Relaxed structures from a DFT study of Mo on Se's site beside a vacancy of Se in the same plane in free-standing monolayer 2H-MoSe2

They can include metastable forms and reference structures, such as a clean host or a free molecule. Learned potentials proposed many of the starting structures, and made any amorphous part.

A slab (Mo37Se70, charge +2), relaxed in r2SCAN+rVV10:
107
Lattice="19.822 0 0 -9.911 17.1663 0 0 0 19" pbc="T T F"
Se 0.023 1.877 7.581
Se -1.677 4.864 7.658
Se 16.449 1.862 7.797
Se 3.357 1.878 7.862
Se 1.631 4.824 7.861
Se 14.835 4.806 7.898
Se 0.027 7.635 7.932
Se -3.342 7.656 7.895
Se -8.225 16.18 7.899
Se 6.622 1.926 8.015
Se 9.917 1.924 8.05
Se 13.215 1.928 8.018
Se 4.918 4.798 8.043
Se 11.535 4.783 8.038
Se 13.175 7.642 8.007
Se -4.968 10.5 7.996
Se -1.633 10.507 7.988
Se 11.535 10.49 8.041
Se -6.604 13.336 7.994
Se -3.275 13.347 8.002
Se 9.888 13.34 8.024
Se 0.037 13.352 8.042
Se -4.897 16.189 7.956
Se -1.613 16.218 8.025
Se 4.96 16.197 8.034
Se 8.259 16.215 7.967
Se 8.232 4.786 8.074
Se 3.311 7.593 8.078
Se 6.584 7.629 8.1
Se 9.875 7.636 8.072
Se 1.682 10.478 8.056
Se 4.961 10.473 8.108
Se 8.237 10.484 8.09
Se 3.331 13.341 8.083
Se 6.62 13.347 8.081
Se 1.677 16.217 8.05
Mo -1.571 2.917 9.211
Mo 1.535 2.818 9.37
Mo 0.054 0.165 9.492
Mo -0.128 5.62 9.455
Mo -3.246 5.696 9.458
Mo 16.57 0.074 9.605
Mo 4.904 2.857 9.632
Mo 14.978 2.915 9.569
Mo -1.66 8.536 9.581
Mo 14.867 8.572 9.632
Mo -8.267 14.323 9.629
Mo -4.946 14.304 9.641
Mo -6.606 17.151 9.552
Mo 6.612 0.003 9.655
Mo 9.933 0.012 9.701
Mo 13.256 0.028 9.689
Mo 8.249 2.866 9.708
Mo 11.584 2.883 9.696
Mo 3.195 5.64 9.683
Mo 6.565 5.713 9.741
Mo 9.902 5.729 9.725
Mo 13.238 5.73 9.653
Mo 1.626 8.533 9.686
Mo 11.553 8.586 9.703
Mo -6.61 11.445 9.671
Mo -3.299 11.431 9.652
Mo 0.007 11.425 9.686
Mo 3.306 11.432 9.747
Mo 9.906 11.457 9.717
Mo -1.637 14.303 9.679
Mo 1.674 14.313 9.718
Mo 4.986 14.328 9.73
Mo 8.293 14.361 9.691
Mo 4.933 8.556 9.766
Mo 8.243 8.58 9.755
Mo 6.612 11.452 9.759
Mo -0.258 2.223 11.114
Se 3.129 1.899 11.168
Se 16.815 2.09 11.19
Se 15.019 4.792 11.218
Se -3.263 7.526 11.209
Se -0.087 7.461 11.214
Se -8.277 16.307 11.212
Se 6.549 1.903 11.32
Se 13.332 1.975 11.294
Se 1.161 4.474 11.302
Se 4.857 4.71 11.342
Se 11.606 4.782 11.35
Se 13.244 7.626 11.322
Se -1.662 10.421 11.292
Se -4.943 10.47 11.31
Se -3.306 13.341 11.314
Se -0.001 13.339 11.349
Se -6.61 13.38 11.303
Se 9.94 13.402 11.343
Se -4.983 16.227 11.272
Se -1.655 16.218 11.334
Se 5.035 16.294 11.328
Se 8.36 16.409 11.279
Se 9.928 1.92 11.358
Se 8.243 4.758 11.382
Se 3.224 7.54 11.364
Se 6.586 7.607 11.419
Se 9.921 7.63 11.391
Se 1.621 10.441 11.364
Se 4.947 10.483 11.415
Se 8.272 10.503 11.406
Se 11.579 10.502 11.357
Se 3.321 13.367 11.388
Se 6.655 13.409 11.385
Se 1.688 16.242 11.359

A slab (Mo37Se70, charge +2), relaxed in r2SCAN+rVV10:
107
Lattice="19.822 0 0 -9.911 17.1663 0 0 0 19" pbc="T T F"
Se -0.003 1.864 7.58
Se 1.697 4.85 7.655
Se 3.392 1.849 7.798
Se 16.486 1.866 7.862
Se -1.61 4.809 7.865
Se 5.007 4.793 7.899
Se -0.007 7.62 7.933
Se 3.361 7.642 7.895
Se 8.243 16.165 7.897
Se 6.627 1.914 8.018
Se 9.926 1.911 8.05
Se 13.22 1.912 8.016
Se 8.307 4.77 8.038
Se 14.925 4.785 8.045
Se 6.666 7.628 8.006
Se 1.652 10.493 7.989
Se 4.987 10.486 7.996
Se 8.307 10.477 8.041
Se -0.017 13.339 8.043
Se 3.294 13.333 8.002
Se 6.623 13.322 7.994
Se 9.954 13.327 8.025
Se -8.238 16.201 7.968
Se -4.941 16.184 8.035
Se 1.633 16.204 8.025
Se 4.916 16.175 7.956
Se 11.61 4.773 8.074
Se -3.291 7.579 8.079
Se 9.967 7.622 8.072
Se 13.258 7.616 8.101
Se -4.941 10.459 8.109
Se -1.662 10.463 8.057
Se 11.605 10.47 8.091
Se -6.601 13.334 8.082
Se -3.312 13.327 8.084
Se -1.658 16.204 8.051
Mo 1.591 2.904 9.21
Mo -1.513 2.801 9.372
Mo -0.036 0.15 9.489
Mo 0.152 5.605 9.456
Mo 3.264 5.681 9.457
Mo 3.271 0.062 9.608
Mo 14.938 2.843 9.633
Mo 4.865 2.901 9.569
Mo 1.68 8.522 9.581
Mo 4.975 8.558 9.632
Mo 4.965 14.29 9.641
Mo 8.285 14.309 9.628
Mo 6.624 17.137 9.551
Mo 6.586 0.015 9.689
Mo 9.909 -0.001 9.701
Mo 8.258 2.869 9.696
Mo 11.593 2.852 9.709
Mo -3.175 5.627 9.685
Mo 6.604 5.717 9.652
Mo 9.94 5.715 9.725
Mo 13.278 5.699 9.743
Mo -1.607 8.519 9.687
Mo 8.289 8.572 9.703
Mo -3.287 11.418 9.748
Mo 0.012 11.412 9.686
Mo 3.319 11.417 9.652
Mo 6.629 11.431 9.671
Mo 9.936 11.444 9.717
Mo -8.274 14.35 9.693
Mo -4.967 14.315 9.731
Mo -1.655 14.299 9.719
Mo 1.657 14.289 9.679
Mo 3.318 17.155 9.655
Mo -4.913 8.542 9.767
Mo 11.599 8.567 9.756
Mo -6.592 11.439 9.76
Mo 0.285 2.197 11.116
Se 16.713 1.884 11.168
Se 3.029 2.079 11.193
Se 4.822 4.779 11.218
Se 0.108 7.446 11.215
Se 3.282 7.511 11.209
Se 8.295 16.293 11.21
Se 13.292 1.889 11.32
Se 6.51 1.962 11.294
Se -1.132 4.453 11.303
Se 14.986 4.696 11.344
Se 8.236 4.768 11.35
Se 6.598 7.612 11.322
Se 1.682 10.408 11.293
Se 4.962 10.456 11.31
Se 0.02 13.326 11.349
Se 3.326 13.327 11.314
Se 6.629 13.365 11.303
Se 9.901 13.389 11.343
Se 1.675 16.204 11.334
Se 5.002 16.213 11.272
Se -5.015 16.281 11.329
Se -8.341 16.399 11.282
Se 9.914 1.906 11.358
Se 11.599 4.744 11.383
Se -3.205 7.526 11.366
Se 9.92 7.616 11.391
Se 13.256 7.593 11.42
Se -1.602 10.427 11.365
Se -4.927 10.47 11.417
Se 8.263 10.489 11.357
Se 11.569 10.49 11.406
Se -6.636 13.396 11.386
Se -3.301 13.354 11.389
Se -1.668 16.229 11.359

A slab (Mo37Se70, charge +2, net moment 2 μB), relaxed in r2SCAN+rVV10:
107
Lattice="19.822 0 0 -9.911 17.1663 0 0 0 19" pbc="T T F"
Se 0.045 1.865 7.659
Se 1.622 4.863 7.657
Se 3.323 1.896 7.827
Se -1.656 4.735 7.775
Se 4.978 4.782 7.846
Se -0.017 7.63 7.812
Se 3.315 7.645 7.841
Se -8.184 16.158 7.836
Se 8.175 16.175 7.784
Se 6.605 1.926 7.944
Se 13.237 1.928 7.946
Se 16.569 1.932 7.859
Se 8.272 4.772 7.948
Se 14.864 4.774 7.881
Se -3.324 7.624 7.86
Se 6.617 7.63 7.927
Se 13.214 7.62 7.947
Se -4.961 10.483 7.946
Se -1.664 10.49 7.93
Se 1.642 10.493 7.917
Se 4.954 10.491 7.925
Se 8.259 10.481 7.94
Se 6.597 13.338 7.924
Se 9.919 13.333 7.915
Se 3.292 13.354 7.938
Se -4.952 16.214 7.95
Se 4.932 16.22 7.916
Se 9.919 1.919 7.963
Se 11.569 4.771 7.956
Se 9.918 7.622 7.953
Se 11.567 10.476 7.951
Se -6.609 13.331 7.952
Se -3.315 13.354 7.962
Se -0.012 13.36 7.95
Se -1.659 16.225 7.966
Se 1.643 16.225 7.956
Mo 1.597 2.98 9.304
Mo -1.407 2.84 9.419
Mo -0.022 5.616 9.379
Mo 3.259 5.687 9.414
Mo 9.908 17.116 9.352
Mo 16.55 0.031 9.517
Mo 4.886 2.907 9.534
Mo -3.26 5.715 9.469
Mo -1.647 8.519 9.532
Mo 1.631 8.523 9.518
Mo 8.27 14.329 9.545
Mo 3.274 0.023 9.573
Mo 6.58 0.02 9.611
Mo 9.908 0.014 9.621
Mo 13.23 0.017 9.596
Mo 8.252 2.875 9.613
Mo 11.585 2.872 9.616
Mo 14.949 2.889 9.561
Mo 6.582 5.72 9.578
Mo 9.915 5.723 9.617
Mo 13.245 5.713 9.6
Mo -4.936 8.561 9.59
Mo 4.939 8.566 9.565
Mo 8.258 8.577 9.602
Mo 11.567 8.575 9.614
Mo -3.311 11.429 9.606
Mo -0.006 11.428 9.587
Mo 3.297 11.431 9.585
Mo 6.604 11.439 9.592
Mo 9.908 11.441 9.598
Mo 13.214 11.43 9.615
Mo -4.977 14.317 9.616
Mo -1.664 14.309 9.618
Mo 1.648 14.308 9.606
Mo 4.96 14.316 9.582
Mo 11.54 14.312 9.577
Mo 0.649 1.588 11.126
Se 16.736 1.987 11.134
Se -0.003 7.444 11.122
Se 13.291 1.934 11.242
Se 3.154 1.995 11.22
Se 6.542 1.955 11.234
Se 4.83 4.793 11.177
Se 14.989 4.772 11.205
Se -3.247 7.544 11.201
Se 3.243 7.525 11.155
Se 6.58 7.623 11.24
Se -1.643 10.423 11.226
Se 1.642 10.422 11.216
Se 4.94 10.467 11.239
Se 3.311 13.345 11.247
Se 6.624 13.375 11.229
Se 9.886 13.364 11.233
Se 5.002 16.248 11.218
Se -8.3 16.28 11.248
Se 8.301 16.312 11.155
Se 9.916 1.924 11.274
Se -0.073 3.973 11.343
Se 8.232 4.782 11.262
Se 11.59 4.773 11.271
Se 9.908 7.628 11.274
Se 13.239 7.616 11.26
Se -4.945 10.46 11.264
Se 8.249 10.489 11.257
Se 11.556 10.485 11.27
Se -3.316 13.342 11.268
Se -0.002 13.333 11.26
Se -6.637 13.354 11.258
Se -4.989 16.243 11.26
Se -1.668 16.227 11.272
Se 1.667 16.223 11.264

A slab (Mo37Se70), relaxed in r2SCAN+rVV10:
107
Lattice="19.822 0 0 -9.911 17.1663 0 0 0 19" pbc="T T F"
Se 0.058 1.838 7.593
Se -1.68 4.846 7.691
Se 16.419 1.856 7.778
Se 3.386 1.856 7.872
Se 1.577 4.814 7.916
Se 14.852 4.801 7.928
Se -3.345 7.681 7.91
Se 0.007 7.652 7.94
Se 8.267 16.19 7.94
Se 6.633 1.914 8.03
Se 13.219 1.929 8.02
Se 4.92 4.786 8.036
Se 11.546 4.778 8.049
Se 13.185 7.638 8.029
Se -4.974 10.508 8.022
Se -1.647 10.527 8
Se -6.612 13.347 8.026
Se 9.905 13.333 8.034
Se -3.29 13.357 8.026
Se 0.021 13.357 8.048
Se -8.248 16.192 7.954
Se -4.907 16.186 7.984
Se -1.622 16.217 8.04
Se 1.665 16.216 8.05
Se 4.946 16.19 8.008
Se 9.922 1.92 8.06
Se 8.242 4.779 8.081
Se 3.292 7.594 8.072
Se 6.585 7.623 8.097
Se 9.887 7.629 8.084
Se 1.663 10.474 8.059
Se 4.95 10.465 8.095
Se 8.243 10.476 8.09
Se 11.544 10.489 8.062
Se 3.312 13.334 8.07
Se 6.61 13.332 8.062
Mo -1.539 2.854 9.194
Mo 1.572 2.77 9.396
Mo -0.005 0.155 9.509
Mo -0.222 5.722 9.51
Mo -3.206 5.752 9.468
Mo 16.57 0.032 9.574
Mo 4.919 2.854 9.638
Mo 14.968 2.904 9.575
Mo -1.666 8.57 9.598
Mo -6.592 17.161 9.586
Mo 9.929 0.009 9.709
Mo 13.25 0.02 9.677
Mo 8.258 2.861 9.717
Mo 11.589 2.876 9.703
Mo 3.208 5.646 9.669
Mo 6.565 5.705 9.735
Mo 9.909 5.721 9.734
Mo 13.24 5.724 9.663
Mo 1.611 8.534 9.69
Mo -4.952 8.578 9.653
Mo 11.559 8.583 9.719
Mo -3.306 11.444 9.674
Mo -0.002 11.437 9.693
Mo 3.297 11.428 9.735
Mo 6.602 11.442 9.744
Mo -6.612 11.452 9.698
Mo 9.904 11.451 9.725
Mo -8.273 14.327 9.661
Mo -4.953 14.309 9.673
Mo -1.642 14.307 9.695
Mo 1.666 14.311 9.714
Mo 4.971 14.317 9.706
Mo 8.282 14.338 9.673
Mo -3.299 17.163 9.675
Mo 4.924 8.553 9.752
Mo 8.243 8.574 9.754
Se 16.841 2.042 11.148
Mo -0.24 2.481 11.114
Se 3.158 1.902 11.191
Se 15.053 4.794 11.219
Se -8.313 16.341 11.231
Se 6.558 1.905 11.33
Se 13.338 1.96 11.294
Se 1.245 4.587 11.258
Se 4.86 4.714 11.343
Se -3.246 7.543 11.251
Se -0.119 7.519 11.278
Se 13.25 7.615 11.337
Se -1.665 10.447 11.308
Se -4.944 10.472 11.332
Se -3.308 13.349 11.337
Se -6.62 13.387 11.334
Se 9.918 13.399 11.349
Se -4.983 16.23 11.305
Se -1.652 16.218 11.349
Se 5.035 16.28 11.302
Se 8.328 16.361 11.252
Se 9.935 1.916 11.366
Se 8.242 4.757 11.383
Se 11.615 4.774 11.362
Se 3.222 7.539 11.358
Se 6.577 7.603 11.407
Se 9.919 7.625 11.395
Se 1.618 10.443 11.361
Se 4.938 10.477 11.401
Se 8.259 10.498 11.4
Se 11.572 10.499 11.372
Se 0.002 13.345 11.356
Se 3.318 13.362 11.374
Se 6.637 13.397 11.363
Se 1.692 16.238 11.356

A slab (Mo37Se70, net moment 2 μB), relaxed in r2SCAN+rVV10:
107
Lattice="19.822 0 0 -9.911 17.1663 0 0 0 19" pbc="T T F"
Se 0.018 1.868 7.622
Se -1.664 4.847 7.648
Se 16.461 1.863 7.795
Se 1.637 4.839 7.833
Se 3.352 1.871 7.858
Se 14.849 4.777 7.897
Se 0.016 7.65 7.9
Se -3.333 7.672 7.869
Se -8.253 16.194 7.912
Se 8.263 16.194 7.927
Se 6.62 1.919 8.009
Se 9.922 1.919 8.041
Se 13.228 1.921 8.01
Se 4.928 4.785 8.015
Se 11.55 4.769 8.026
Se 3.31 7.606 8.033
Se 13.189 7.628 7.991
Se -4.969 10.507 7.98
Se -1.642 10.525 7.962
Se 1.67 10.485 8.02
Se 11.547 10.483 8.022
Se -6.611 13.348 7.988
Se 3.316 13.343 8.045
Se 6.608 13.336 8.033
Se 9.901 13.331 7.998
Se -3.288 13.36 7.991
Se 0.023 13.363 8.019
Se -4.918 16.196 7.959
Se -1.626 16.222 8.017
Se 1.669 16.22 8.032
Se 4.956 16.198 8.001
Se 8.244 4.774 8.056
Se 6.592 7.621 8.066
Se 9.889 7.622 8.05
Se 4.955 10.472 8.063
Se 8.244 10.474 8.055
Mo -1.555 2.923 9.227
Mo 1.543 2.855 9.356
Mo -3.227 5.721 9.429
Mo -0.123 5.655 9.438
Mo 0.005 0.123 9.497
Mo 16.577 0.037 9.577
Mo 4.906 2.857 9.618
Mo 14.98 2.891 9.571
Mo 3.215 5.665 9.645
Mo 13.25 5.717 9.635
Mo 1.627 8.544 9.646
Mo -4.947 8.575 9.609
Mo -1.662 8.564 9.555
Mo -3.302 11.442 9.634
Mo -4.954 14.309 9.638
Mo 8.279 14.33 9.647
Mo 11.549 14.324 9.623
Mo -6.616 17.155 9.56
Mo 6.604 0.001 9.651
Mo 9.927 0.008 9.689
Mo 13.252 0.017 9.668
Mo 8.252 2.86 9.696
Mo 11.592 2.872 9.686
Mo 6.571 5.709 9.71
Mo 9.913 5.718 9.706
Mo 4.933 8.559 9.719
Mo 8.248 8.573 9.72
Mo 11.563 8.578 9.681
Mo -6.609 11.448 9.656
Mo 0.001 11.436 9.657
Mo 3.3 11.432 9.704
Mo 6.607 11.443 9.712
Mo 9.908 11.446 9.686
Mo -1.645 14.307 9.665
Mo 1.666 14.312 9.69
Mo 4.975 14.316 9.686
Se 3.112 1.911 11.153
Se 16.849 2.039 11.164
Mo -0.221 2.406 11.187
Se 1.275 4.582 11.226
Se 15.051 4.785 11.201
Se -3.25 7.534 11.195
Se -0.093 7.491 11.192
Se -8.312 16.317 11.215
Se 8.343 16.34 11.237
Se 6.546 1.906 11.308
Se 9.931 1.915 11.345
Se 13.337 1.955 11.285
Se 4.862 4.722 11.317
Se 11.62 4.776 11.335
Se 3.23 7.559 11.327
Se 13.258 7.617 11.299
Se -1.661 10.438 11.269
Se 1.62 10.445 11.325
Se -4.941 10.468 11.29
Se 11.578 10.495 11.332
Se -3.311 13.344 11.302
Se -0.002 13.341 11.326
Se -6.62 13.379 11.294
Se 3.318 13.36 11.349
Se 6.641 13.391 11.339
Se 9.923 13.389 11.313
Se -4.994 16.229 11.273
Se -1.66 16.217 11.323
Se 1.687 16.233 11.339
Se 5.038 16.272 11.294
Se 8.245 4.758 11.359
Se 6.584 7.608 11.378
Se 9.925 7.626 11.362
Se 4.943 10.481 11.369
Se 8.266 10.497 11.365

A slab (Mo37Se70), relaxed in r2SCAN+rVV10:
107
Lattice="19.822 0 0 -9.911 17.1663 0 0 0 19" pbc="T T F"
Se 1.62 4.915 7.591
Se 0.091 1.877 7.795
Se -1.647 4.718 7.809
Se -0.018 7.648 7.843
Se 8.174 16.164 7.833
Se 3.272 1.921 7.932
Se 16.588 1.924 7.914
Se 4.986 4.786 7.855
Se 14.884 4.772 7.94
Se -3.316 7.611 7.916
Se 3.317 7.665 7.856
Se 1.634 10.509 7.937
Se 4.949 10.497 7.948
Se -8.198 16.165 7.924
Se 6.599 1.921 7.978
Se 9.92 1.918 8.003
Se 13.242 1.925 7.987
Se 8.278 4.769 7.983
Se 11.581 4.769 8.001
Se 6.625 7.633 7.952
Se 9.929 7.621 7.997
Se 13.223 7.616 8
Se -4.957 10.481 8.005
Se -1.668 10.495 7.971
Se 8.266 10.482 7.981
Se 11.576 10.477 8.006
Se -6.611 13.337 8.021
Se 6.581 13.33 7.956
Se 9.926 13.335 7.977
Se -3.322 13.359 8.015
Se -0.022 13.368 7.992
Se 3.282 13.362 7.97
Se -4.973 16.223 8.013
Se -1.67 16.228 8.014
Se 1.638 16.228 7.995
Se 4.934 16.224 7.961
Mo 1.604 3.199 9.394
Mo 0.001 5.595 9.387
Mo 3.258 5.678 9.398
Mo -1.42 2.855 9.49
Mo -3.223 5.695 9.522
Mo 1.647 8.548 9.529
Mo 9.877 17.079 9.451
Mo 13.223 0.016 9.635
Mo 16.552 0.017 9.567
Mo 4.899 2.93 9.557
Mo 8.25 2.873 9.646
Mo 14.947 2.879 9.606
Mo 6.58 5.722 9.598
Mo 13.253 5.709 9.648
Mo -1.654 8.531 9.57
Mo -4.929 8.553 9.641
Mo 4.943 8.572 9.579
Mo 8.26 8.574 9.635
Mo -0.006 11.434 9.621
Mo 3.29 11.435 9.61
Mo 6.593 11.433 9.622
Mo 9.91 11.436 9.646
Mo 1.643 14.312 9.643
Mo 4.948 14.309 9.617
Mo 8.242 14.302 9.587
Mo 3.265 0.008 9.654
Mo 6.574 0.025 9.66
Mo 9.905 0.015 9.661
Mo 11.588 2.867 9.656
Mo 9.919 5.719 9.655
Mo 11.573 8.572 9.662
Mo -3.305 11.434 9.656
Mo 13.217 11.429 9.673
Mo -4.971 14.318 9.676
Mo -1.666 14.313 9.664
Mo 11.544 14.318 9.65
Mo 0.687 1.657 11.082
Se 0.015 7.436 11.123
Se 16.727 1.975 11.185
Se 4.809 4.808 11.201
Se 15.008 4.765 11.249
Se -3.227 7.536 11.248
Se 3.244 7.512 11.157
Se 1.644 10.421 11.241
Se 8.266 16.247 11.214
Se 9.912 1.927 11.309
Se 13.289 1.929 11.283
Se 3.159 2.024 11.266
Se 6.533 1.97 11.269
Se 8.222 4.783 11.29
Se 11.592 4.768 11.311
Se 6.572 7.621 11.261
Se 9.904 7.624 11.311
Se 13.246 7.609 11.308
Se -1.633 10.423 11.266
Se -4.935 10.455 11.313
Se 4.928 10.459 11.263
Se 8.24 10.483 11.291
Se 11.555 10.48 11.32
Se -3.309 13.343 11.321
Se -0.001 13.335 11.299
Se 3.303 13.341 11.279
Se -6.63 13.353 11.32
Se 6.601 13.355 11.267
Se 9.871 13.358 11.28
Se -4.983 16.245 11.322
Se -1.67 16.235 11.314
Se 1.663 16.223 11.302
Se 4.993 16.241 11.256
Se -8.321 16.289 11.326
Se -0.087 4.028 11.409

A slab (Mo37Se70, net moment 4 μB), relaxed in r2SCAN+rVV10:
107
Lattice="19.822 0 0 -9.911 17.1663 0 0 0 19" pbc="T T F"
Se 0.02 1.864 7.673
Se 1.679 4.833 7.657
Se 3.305 1.917 7.85
Se -1.654 4.738 7.791
Se 5.01 4.76 7.837
Se -0.007 7.623 7.828
Se 3.322 7.671 7.829
Se -8.186 16.168 7.843
Se 8.183 16.181 7.809
Se 16.536 1.924 7.865
Se 14.835 4.754 7.868
Se -3.313 7.648 7.856
Se 6.622 7.631 7.931
Se -1.656 10.491 7.935
Se 1.644 10.499 7.921
Se 4.958 10.503 7.933
Se 6.596 13.345 7.936
Se 9.919 13.344 7.93
Se -4.944 16.215 7.948
Se 4.927 16.217 7.927
Se 6.601 1.92 7.954
Se 9.911 1.911 7.973
Se 13.22 1.915 7.954
Se 8.277 4.765 7.955
Se 11.56 4.763 7.961
Se 9.92 7.622 7.961
Se 13.215 7.622 7.95
Se -4.955 10.49 7.952
Se 8.262 10.488 7.952
Se 11.569 10.482 7.96
Se -6.601 13.336 7.955
Se -3.306 13.353 7.966
Se -0.01 13.361 7.961
Se 3.291 13.357 7.95
Se -1.657 16.222 7.975
Se 1.638 16.221 7.967
Mo 1.533 2.957 9.33
Mo -1.454 2.825 9.427
Mo 0.041 5.564 9.363
Mo 3.31 5.706 9.388
Mo 16.518 5.714 9.445
Mo 9.918 17.147 9.37
Mo 16.535 0.03 9.527
Mo 4.892 2.906 9.543
Mo -1.645 8.529 9.539
Mo 1.642 8.534 9.518
Mo 3.282 0.028 9.558
Mo 6.585 0.016 9.617
Mo 9.905 0.009 9.632
Mo 13.219 0.009 9.607
Mo 8.248 2.87 9.621
Mo 11.574 2.865 9.622
Mo 14.922 2.881 9.565
Mo 6.592 5.716 9.578
Mo 9.914 5.719 9.623
Mo 13.238 5.706 9.594
Mo -4.932 8.564 9.586
Mo 4.943 8.574 9.561
Mo 8.26 8.58 9.607
Mo 11.57 8.577 9.616
Mo -6.603 11.437 9.618
Mo -3.302 11.432 9.609
Mo -0.002 11.431 9.594
Mo 3.298 11.434 9.592
Mo 6.605 11.447 9.602
Mo 9.913 11.447 9.606
Mo -8.266 14.321 9.58
Mo -4.966 14.314 9.616
Mo -1.66 14.308 9.626
Mo 1.647 14.307 9.618
Mo 4.956 14.315 9.594
Mo 8.262 14.334 9.558
Se 16.705 1.98 11.145
Se 0.01 7.422 11.099
Mo 0.553 1.626 11.239
Se 6.535 1.949 11.241
Se 13.276 1.927 11.249
Se 3.107 1.999 11.207
Se 4.835 4.794 11.18
Se 14.979 4.769 11.209
Se -3.243 7.533 11.196
Se 3.249 7.525 11.15
Se 6.579 7.622 11.237
Se -1.637 10.423 11.231
Se 1.643 10.421 11.22
Se 4.942 10.466 11.243
Se 6.623 13.38 11.242
Se 9.895 13.377 11.234
Se 4.997 16.247 11.229
Se -8.305 16.296 11.228
Se 8.302 16.322 11.161
Se 9.909 1.921 11.282
Se -0.205 4.001 11.343
Se 8.23 4.779 11.267
Se 11.59 4.772 11.273
Se 9.911 7.629 11.275
Se 13.246 7.612 11.253
Se -4.94 10.459 11.263
Se 8.254 10.493 11.262
Se 11.562 10.488 11.272
Se -3.313 13.342 11.273
Se -0.002 13.331 11.268
Se 3.31 13.343 11.257
Se -6.627 13.361 11.26
Se -4.995 16.246 11.253
Se -1.671 16.225 11.28
Se 1.662 16.219 11.276

A slab (Mo37Se70, charge +1, net moment 1 μB), relaxed in r2SCAN+rVV10:
107
Lattice="19.822 0 0 -9.911 17.1663 0 0 0 19" pbc="T T F"
Se 0.034 1.864 7.592
Se -1.676 4.852 7.684
Se 16.443 1.866 7.795
Se 3.368 1.867 7.868
Se 1.617 4.824 7.874
Se 14.84 4.793 7.913
Se 0.016 7.638 7.939
Se -3.341 7.669 7.901
Se -8.241 16.19 7.93
Se 6.627 1.919 8.022
Se 13.219 1.926 8.019
Se 4.922 4.791 8.038
Se 11.542 4.779 8.041
Se 13.183 7.638 8.015
Se -4.97 10.504 8.008
Se -1.639 10.512 7.995
Se 11.541 10.49 8.048
Se -6.609 13.344 8.01
Se 9.899 13.338 8.027
Se -3.283 13.35 8.014
Se 0.028 13.353 8.044
Se -4.904 16.188 7.97
Se -1.619 16.216 8.032
Se 1.671 16.216 8.049
Se 4.958 16.197 8.019
Se 8.265 16.205 7.951
Se 9.92 1.921 8.054
Se 8.239 4.781 8.074
Se 3.305 7.595 8.07
Se 6.588 7.626 8.094
Se 9.883 7.632 8.074
Se 1.672 10.475 8.054
Se 4.957 10.47 8.097
Se 8.242 10.481 8.085
Se 3.322 13.338 8.073
Se 6.616 13.342 8.067
Mo -1.548 2.885 9.217
Mo 1.552 2.808 9.38
Mo 0.017 0.166 9.501
Mo -0.145 5.649 9.478
Mo -3.238 5.724 9.462
Mo 16.575 0.055 9.59
Mo 4.912 2.856 9.634
Mo 14.972 2.903 9.578
Mo -1.663 8.547 9.591
Mo -4.952 8.575 9.64
Mo -8.27 14.327 9.645
Mo -6.601 17.156 9.57
Mo 6.611 0 9.665
Mo 9.931 0.009 9.704
Mo 13.253 0.023 9.682
Mo 8.254 2.863 9.711
Mo 11.588 2.878 9.698
Mo 3.203 5.645 9.674
Mo 6.568 5.71 9.735
Mo 9.907 5.724 9.726
Mo 13.24 5.725 9.656
Mo 1.623 8.533 9.685
Mo 8.245 8.578 9.749
Mo 11.558 8.584 9.707
Mo -6.611 11.449 9.683
Mo -3.302 11.436 9.663
Mo 0.004 11.429 9.688
Mo 3.302 11.429 9.737
Mo 6.609 11.448 9.746
Mo 9.906 11.454 9.717
Mo -4.95 14.306 9.657
Mo -1.64 14.303 9.686
Mo 1.671 14.31 9.714
Mo 4.98 14.323 9.714
Mo 8.288 14.35 9.678
Mo 4.932 8.555 9.754
Mo -0.228 2.355 11.146
Se 3.141 1.902 11.177
Se 16.836 2.066 11.177
Se 15.03 4.789 11.221
Se -3.259 7.533 11.23
Se -0.093 7.481 11.236
Se -8.299 16.327 11.222
Se 6.554 1.904 11.324
Se 13.332 1.963 11.296
Se 1.234 4.535 11.282
Se 4.863 4.714 11.34
Se 13.248 7.62 11.327
Se -1.662 10.431 11.3
Se -4.944 10.47 11.32
Se -3.307 13.343 11.325
Se -6.616 13.383 11.318
Se 9.928 13.401 11.343
Se -4.983 16.228 11.288
Se -1.654 16.217 11.34
Se 5.038 16.286 11.312
Se 8.344 16.381 11.262
Se 9.931 1.917 11.36
Se 8.244 4.758 11.38
Se 11.611 4.778 11.353
Se 3.229 7.543 11.358
Se 6.585 7.606 11.408
Se 9.922 7.628 11.388
Se 1.622 10.442 11.359
Se 4.945 10.481 11.403
Se 8.267 10.501 11.398
Se 11.575 10.5 11.361
Se 0.002 13.341 11.351
Se 3.321 13.364 11.377
Se 6.646 13.403 11.37
Se 1.69 16.238 11.356
